Relaxed structures from a DFT study of the Al-terminated θ-CuAl2(110) / 11.5 F atoms per nm² / Al2-terminated θ-CuAl2(110) junction

They can include metastable forms and reference structures, such as a clean host or a free molecule. Learned potentials proposed many of the starting structures, and made any amorphous part.

One of the parted halves (Al32Cu17F2), relaxed in r2SCAN with the first 21 atoms held:
51
Lattice="8.3568 0 0 -4.0469 7.3115 0 0 0 38" pbc="T T F"
Al 3.536 1.273 6.5
Al -0.599 3.71 6.5
Al 3.624 6.147 6.5
Cu 1.425 0.054 7.27
Cu -0.642 1.273 7.27
Cu 5.647 2.491 7.27
Cu 3.58 3.71 7.27
Cu 1.512 4.929 7.27
Cu -0.555 6.147 7.27
Al 5.603 0.054 8.041
Al 1.469 2.491 8.041
Al -2.666 4.929 8.041
Al 0 0 9.392
Al 2.85 0.109 9.392
Al 4.222 2.437 9.392
Al -1.285 2.546 9.392
Al 0.088 4.874 9.392
Al 2.937 4.983 9.392
Al 5.603 0.054 10.744
Al 1.469 2.491 10.744
Al -2.666 4.929 10.744
Cu 1.427 0.054 11.487
Cu -0.641 1.283 11.488
Cu 5.649 2.496 11.494
Cu 3.579 3.704 11.497
Cu 1.516 4.93 11.492
Cu -0.553 6.15 11.49
Al 3.625 6.148 12.223
Al 3.537 1.269 12.266
Al -0.597 3.721 12.268
Al 6.292 1.24 13.593
Al 0.807 1.326 13.556
Al 2.152 3.7 13.579
Al 5.008 3.776 13.59
Al -1.944 6.103 13.588
Al 0.856 6.215 13.577
Al 3.654 6.211 14.858
Al 3.606 1.314 14.976
Al -0.648 3.718 14.98
Cu 1.459 0.042 15.678
Cu -0.604 1.306 15.651
Cu 5.664 2.52 15.719
Cu 3.566 3.726 15.673
Cu 1.477 4.988 15.695
Al 1.475 2.505 16.105
Al -0.546 6.192 16.085
Al 5.597 4.901 16.444
Al 5.759 0.175 16.468
Al 3.127 5.366 17.422
F 4.686 5.233 18.225
F 2.398 6.755 18.223

One of the parted halves (Al34Cu19F5), relaxed in r2SCAN with the first 27 atoms held:
58
Lattice="8.3568 0 0 -4.0469 7.3115 0 0 0 38" pbc="T T F"
Cu 4.665 0.838 26.121
Cu 2.598 2.057 26.121
Cu 0.531 3.276 26.121
Cu -1.536 4.494 26.121
Cu 4.753 5.713 26.121
Cu 2.686 6.931 26.121
Al 0.487 0.838 26.891
Al 4.709 3.276 26.891
Al 0.575 5.713 26.891
Al 3.241 0.784 28.243
Al 6.09 0.893 28.243
Al -0.894 3.221 28.243
Al 1.956 3.33 28.243
Al 3.328 5.658 28.243
Al -2.179 5.767 28.243
Al 0.487 0.838 29.594
Al 4.709 3.276 29.594
Al 0.575 5.713 29.594
Cu 4.665 0.838 30.365
Cu 2.598 2.057 30.365
Cu 0.531 3.276 30.365
Cu -1.536 4.494 30.365
Cu 4.753 5.713 30.365
Cu 2.686 6.931 30.365
Al 6.776 2.057 31.135
Al 2.642 4.494 31.135
Al -1.493 6.931 31.135
F -1.423 4.437 18.625
F 4.747 5.651 18.589
F 2.505 7.064 18.671
F 1.491 0.324 19.48
F -0.355 6.393 19.506
Al 3.232 5.625 19.601
Al -2.095 5.866 19.62
Al -0.777 3.231 19.835
Al 6.243 1.079 19.915
Cu 2.09 3.733 20.259
Al 0.594 0.895 21.031
Al 4.59 3.229 21.033
Al 0.581 5.722 21.026
Cu -1.588 4.507 21.808
Cu 4.769 5.737 21.793
Cu 2.725 6.953 21.82
Cu 4.684 0.839 21.894
Cu 2.589 2.046 22.018
Cu 0.489 3.267 21.961
Al 6.753 2.084 22.734
Al 2.647 4.524 22.715
Al -1.476 6.928 22.67
Al 4.051 2.12 24.032
Al 5.407 4.489 23.979
Al -0.135 4.56 24.013
Al 1.296 6.868 24
Al 4.089 6.952 23.995
Al 1.124 1.99 24.057
Al 6.773 2.06 25.398
Al 2.646 4.496 25.393
Al -1.496 6.922 25.36

One of the parted halves (Al32Cu17F4), relaxed in r2SCAN with the first 21 atoms held:
53
Lattice="8.3568 0 0 -4.0469 7.3115 0 0 0 38" pbc="T T F"
Al 3.536 1.273 6.5
Al -0.599 3.71 6.5
Al 3.624 6.147 6.5
Cu 1.425 0.054 7.27
Cu -0.642 1.273 7.27
Cu 5.647 2.491 7.27
Cu 3.58 3.71 7.27
Cu 1.512 4.929 7.27
Cu -0.555 6.147 7.27
Al 5.603 0.054 8.041
Al 1.469 2.491 8.041
Al -2.666 4.929 8.041
Al 0 0 9.392
Al 2.85 0.109 9.392
Al 4.222 2.437 9.392
Al -1.285 2.546 9.392
Al 0.088 4.874 9.392
Al 2.937 4.983 9.392
Al 5.603 0.054 10.744
Al 1.469 2.491 10.744
Al -2.666 4.929 10.744
Cu 1.421 0.051 11.473
Cu -0.641 1.286 11.489
Cu 5.653 2.503 11.503
Cu 3.574 3.71 11.49
Cu 1.511 4.929 11.494
Cu -0.554 6.14 11.497
Al 3.533 1.267 12.215
Al 3.622 6.148 12.237
Al -0.599 3.721 12.311
Al 6.301 1.215 13.598
Al 0.808 1.306 13.567
Al 2.141 3.694 13.58
Al 5.001 3.75 13.607
Al -1.958 6.095 13.578
Al 0.839 6.191 13.637
Al 3.607 1.275 14.904
Al 3.646 6.168 14.936
Al -0.646 3.732 15.116
Cu 1.486 0.006 15.667
Cu -0.604 1.278 15.677
Cu 5.655 2.435 15.74
Cu 3.566 3.701 15.651
Cu 1.517 4.986 15.718
Al 1.497 2.47 16.138
Al -0.505 6.231 16.312
Al 5.572 4.885 16.472
Al 5.922 0.09 16.825
F 0.287 7.123 17.725
Al 3.035 4.839 17.838
F 4.81 4.983 18.157
F 2.713 6.564 18.237
F 2.392 3.938 19.063

One of the parted halves (Al34Cu19F3), relaxed in r2SCAN with the first 27 atoms held:
56
Lattice="8.3568 0 0 -4.0469 7.3115 0 0 0 38" pbc="T T F"
Cu 4.665 0.838 26.121
Cu 2.598 2.057 26.121
Cu 0.531 3.276 26.121
Cu -1.536 4.494 26.121
Cu 4.753 5.713 26.121
Cu 2.686 6.931 26.121
Al 0.487 0.838 26.891
Al 4.709 3.276 26.891
Al 0.575 5.713 26.891
Al 3.241 0.784 28.243
Al 6.09 0.893 28.243
Al -0.894 3.221 28.243
Al 1.956 3.33 28.243
Al 3.328 5.658 28.243
Al -2.179 5.767 28.243
Al 0.487 0.838 29.594
Al 4.709 3.276 29.594
Al 0.575 5.713 29.594
Cu 4.665 0.838 30.365
Cu 2.598 2.057 30.365
Cu 0.531 3.276 30.365
Cu -1.536 4.494 30.365
Cu 4.753 5.713 30.365
Cu 2.686 6.931 30.365
Al 6.776 2.057 31.135
Al 2.642 4.494 31.135
Al -1.493 6.931 31.135
F 4.81 5.658 18.623
F 2.609 7.121 18.734
F -1.222 6.864 18.929
Al 3.289 5.668 19.637
Al -2.061 5.643 19.695
Al -0.45 3.337 19.781
Al 6.376 1.188 19.932
Cu 2.107 3.761 20.272
Al 4.598 3.229 21.004
Al 0.658 5.624 21.238
Al 0.481 0.909 21.328
Cu 4.691 0.818 21.789
Cu -1.562 4.467 21.801
Cu 4.789 5.748 21.789
Cu 2.71 6.931 21.888
Cu 2.605 2.015 21.969
Cu 0.53 3.254 22.085
Al -1.437 6.907 22.604
Al 6.719 2.089 22.739
Al 2.713 4.472 22.752
Al 4.055 2.106 24.001
Al 5.402 4.471 23.979
Al -0.123 4.581 24.046
Al 1.295 6.894 24.006
Al 4.105 6.942 24.014
Al 1.149 1.965 24.078
Al -1.495 6.921 25.32
Al 6.775 2.058 25.391
Al 2.65 4.496 25.404
